Relaxed point defects in Co2SiBe3 (P4mm)

Each is one defect in a periodic cell, named by the atoms that it adds and removes. Nearby atoms may have rearranged, and its site needn't be the most stable one. Unless it was free, the lattice is the bulk crystal's, which may come from another functional.

One interstitial H atom (Be24Co16HSi8, net moment 5 μB), relaxed in r2SCAN with the lattice free:
49
Lattice="-5.4516 -5.4246 0 -5.4516 5.4246 0 0 16.2737 -7.3836" pbc="T T T"
Co -5.445 10.843 -7.299
Co -8.171 13.555 -7.325
Co -5.452 13.555 -7.301
Co -2.719 13.555 -7.301
Co -8.178 16.268 -7.299
Co -5.445 16.267 -7.299
Co -2.727 16.267 -7.299
Co -5.452 18.98 -7.325
Si -6.803 9.489 -6.071
Si -4.086 9.478 -6.07
Si -9.537 12.208 -6.07
Si -6.82 12.197 -6.071
Si -4.086 12.207 -6.07
Si -1.351 12.197 -6.071
Si -6.82 14.913 -6.071
Si -4.086 14.903 -6.07
Be -5.439 5.411 -4.689
Be -8.142 8.131 -4.703
Be -5.439 8.131 -4.677
Be -2.732 8.131 -4.677
Be -8.184 10.836 -4.689
Be -5.439 10.85 -4.689
Be -2.732 10.85 -4.689
Be -5.481 13.555 -4.703
Co -6.825 4.069 -3.66
Co -6.797 6.767 -3.66
Co -1.374 6.767 -3.66
Co -6.797 9.494 -3.66
Co -4.086 4.05 -3.649
Co -9.537 6.787 -3.649
Co -4.086 6.77 -3.647
Co -4.086 9.491 -3.647
H -4.086 2.706 -2.73
Be -5.449 0.003 -2.416
Be -8.159 2.706 -2.406
Be -5.633 2.706 -2.376
Be -8.173 5.427 -2.416
Be -5.449 5.41 -2.416
Be -2.722 5.41 -2.416
Be -7.99 8.131 -2.376
Be -5.464 8.131 -2.406
Be -6.786 -1.319 -1.217
Be -6.837 1.306 -1.217
Be -4.086 1.339 -1.217
Be -9.537 4.064 -1.236
Be -6.837 4.106 -1.217
Be -4.086 4.073 -1.217
Be -6.786 6.731 -1.217
Be -4.086 6.773 -1.236
